Relaxed structures from a DFT study of the reaction C2H4(g) → C2H4* (addition to dangling bonds; one C atom bonds to each site) at two top atoms that surface each other across a trough (bare Si and bare C) on otherwise H-covered 4H-SiC(11-20)

They can include metastable forms and reference structures, such as a clean host or a free molecule. Learned potentials proposed many of the starting structures, and made any amorphous part.

A slab (C42H34Si40), relaxed in r2SCAN+rVV10 with the first 32 atoms held:
116
Lattice="10.6518 0 0 0 10.0684 0 0 0 22.5" pbc="T T F"
H 0.185 2.021 6
H 5.511 2.021 6
H 3.736 4.538 6
H 9.062 4.538 6
H 1.59 7.055 6
H 6.916 7.055 6
H 3.365 9.572 6
H 8.691 9.572 6
H 3.172 2.25 6.335
H 8.498 2.25 6.335
H 1.397 4.767 6.335
H 6.723 4.767 6.335
H 3.929 7.284 6.335
H 9.255 7.284 6.335
H 0.379 9.801 6.335
H 5.704 9.801 6.335
Si 2.663 0 7.217
Si 7.989 0 7.217
C 2.663 1.89 7.217
C 7.989 1.89 7.217
Si 0.888 2.517 7.217
Si 6.213 2.517 7.217
C 0.888 4.407 7.217
C 6.213 4.407 7.217
Si 4.438 5.034 7.217
Si 9.764 5.034 7.217
C 4.438 6.924 7.217
C 9.764 6.924 7.217
Si 0.888 7.551 7.217
Si 6.213 7.551 7.217
C 0.888 9.441 7.217
C 6.213 9.441 7.217
Si 5.316 0.004 8.737
Si 10.642 0.004 8.738
C -0.001 1.895 8.743
C 5.324 1.895 8.742
Si 3.555 2.522 8.74
Si 8.881 2.521 8.738
C 8.881 4.402 8.745
Si 1.785 5.038 8.74
Si 7.109 5.038 8.739
C 1.777 6.928 8.742
C 7.103 6.929 8.742
Si 3.546 7.554 8.737
Si 8.873 7.555 8.738
C 3.546 9.436 8.744
C 8.872 9.436 8.744
C 3.556 4.402 8.753
Si 2.658 0.005 10.276
Si 7.982 0.003 10.277
C 2.665 1.898 10.276
C 7.988 1.895 10.273
Si 0.891 2.52 10.278
Si 6.215 2.52 10.276
C 0.895 4.407 10.277
C 6.216 4.406 10.275
Si 4.442 5.036 10.294
Si 9.771 5.037 10.278
C 4.437 6.927 10.27
C 9.765 6.929 10.273
Si 0.886 7.553 10.277
Si 6.21 7.553 10.275
C 0.883 9.44 10.272
C 6.208 9.44 10.272
Si 5.318 0.004 11.808
Si 10.642 0.002 11.806
C 5.322 1.892 11.813
C 10.647 1.891 11.811
Si 3.555 2.525 11.815
Si 8.881 2.524 11.806
C 8.878 4.405 11.813
Si 1.782 5.036 11.819
Si 7.109 5.038 11.808
C 1.778 6.925 11.814
C 7.106 6.927 11.809
Si 3.547 7.558 11.8
Si 8.872 7.557 11.806
C 3.548 9.437 11.81
C 8.873 9.439 11.813
C 3.554 4.407 11.854
Si 2.649 0.005 13.328
Si 7.984 0.018 13.337
C 2.635 1.873 13.309
C 7.974 1.89 13.316
Si 0.887 2.522 13.333
Si 6.223 2.528 13.329
C 0.855 4.384 13.314
C 6.195 4.391 13.312
Si 9.765 5.048 13.338
C 4.463 6.938 13.302
C 9.778 6.92 13.315
Si 0.877 7.557 13.331
Si 6.213 7.565 13.328
C 0.905 9.417 13.307
C 6.241 9.426 13.31
Si 4.454 5.073 13.389
H 3.144 2.217 14.212
H 8.481 2.263 14.213
H 1.37 4.729 14.22
H 6.719 4.726 14.217
H 3.957 7.344 14.184
H 9.272 7.293 14.213
H 0.395 9.767 14.214
H 5.726 9.769 14.217
H 5.539 2.046 14.567
H 0.201 2.051 14.575
H 9.075 4.586 14.578
H 1.558 7.093 14.575
H 6.894 7.092 14.571
H 3.335 9.614 14.574
H 8.67 9.622 14.578
C 3.815 4.607 15.092
H 3.817 3.557 15.38
H 3.512 6.543 15.918
C 3.524 5.469 16.067
H 3.281 5.134 17.071

A slab (C42H34Si40), relaxed in r2SCAN+rVV10 with the first 32 atoms held:
116
Lattice="10.6518 0 0 0 10.0684 0 0 0 22.5" pbc="T T F"
H 0.185 2.021 6
H 5.511 2.021 6
H 3.736 4.538 6
H 9.062 4.538 6
H 1.59 7.055 6
H 6.916 7.055 6
H 3.365 9.572 6
H 8.691 9.572 6
H 3.172 2.25 6.335
H 8.498 2.25 6.335
H 1.397 4.767 6.335
H 6.723 4.767 6.335
H 3.929 7.284 6.335
H 9.255 7.284 6.335
H 0.379 9.801 6.335
H 5.704 9.801 6.335
Si 2.663 0 7.217
Si 7.989 0 7.217
C 2.663 1.89 7.217
C 7.989 1.89 7.217
Si 0.888 2.517 7.217
Si 6.213 2.517 7.217
C 0.888 4.407 7.217
C 6.213 4.407 7.217
Si 4.438 5.034 7.217
Si 9.764 5.034 7.217
C 4.438 6.924 7.217
C 9.764 6.924 7.217
Si 0.888 7.551 7.217
Si 6.213 7.551 7.217
C 0.888 9.441 7.217
C 6.213 9.441 7.217
Si 5.316 0.004 8.737
Si 10.643 0.004 8.738
C -0.001 1.895 8.743
C 5.324 1.894 8.74
Si 3.555 2.522 8.74
Si 8.881 2.521 8.738
C 8.88 4.402 8.744
Si 1.785 5.038 8.74
Si 7.108 5.038 8.739
C 1.777 6.929 8.742
C 7.102 6.929 8.742
Si 3.546 7.555 8.738
Si 8.872 7.555 8.738
C 3.546 9.436 8.745
C 8.872 9.436 8.744
C 3.555 4.403 8.752
Si 2.658 0.006 10.278
Si 7.983 0.002 10.277
C 2.665 1.899 10.277
C 7.988 1.894 10.272
Si 0.892 2.52 10.277
Si 6.215 2.519 10.273
C 0.894 4.407 10.276
C 6.214 4.406 10.274
Si 4.441 5.037 10.294
Si 9.77 5.037 10.277
C 4.436 6.929 10.273
C 9.765 6.929 10.273
Si 0.886 7.554 10.277
Si 6.21 7.553 10.276
C 0.884 9.44 10.273
C 6.208 9.439 10.272
Si 5.318 0.004 11.808
Si 10.644 0.002 11.807
C 5.322 1.892 11.807
C 10.648 1.89 11.81
Si 3.554 2.526 11.818
Si 8.882 2.523 11.804
C 8.873 4.403 11.809
Si 1.782 5.038 11.818
Si 7.105 5.034 11.808
C 1.779 6.927 11.815
C 7.106 6.924 11.81
Si 3.547 7.561 11.806
Si 8.872 7.557 11.805
C 3.548 9.442 11.815
C 8.875 9.437 11.813
C 3.554 4.409 11.854
Si 2.655 0.015 13.339
Si 7.986 0.017 13.336
C 2.641 1.885 13.319
C 7.977 1.888 13.312
Si 0.888 2.521 13.332
Si 6.224 2.517 13.322
C 0.843 4.382 13.305
C 6.197 4.382 13.317
Si 9.757 5.048 13.332
C 4.465 6.936 13.305
C 9.778 6.92 13.315
Si 0.877 7.56 13.332
Si 6.214 7.565 13.328
C 0.909 9.421 13.311
C 6.243 9.426 13.309
Si 4.463 5.063 13.387
H 3.144 2.261 14.218
H 8.481 2.263 14.21
H 1.336 4.725 14.219
H 6.735 4.725 14.211
H 3.965 7.316 14.205
H 9.269 7.292 14.212
H 0.394 9.769 14.216
H 5.727 9.766 14.216
H 5.538 2.005 14.543
H 0.201 2.054 14.575
H 9.069 4.587 14.574
H 1.562 7.094 14.575
H 6.902 7.094 14.569
H 3.341 9.621 14.581
H 8.672 9.622 14.578
C 3.754 4.732 15.093
H 2.795 5.191 15.332
H 5.393 3.735 16.003
C 4.415 4.189 16.116
H 4.002 4.176 17.121
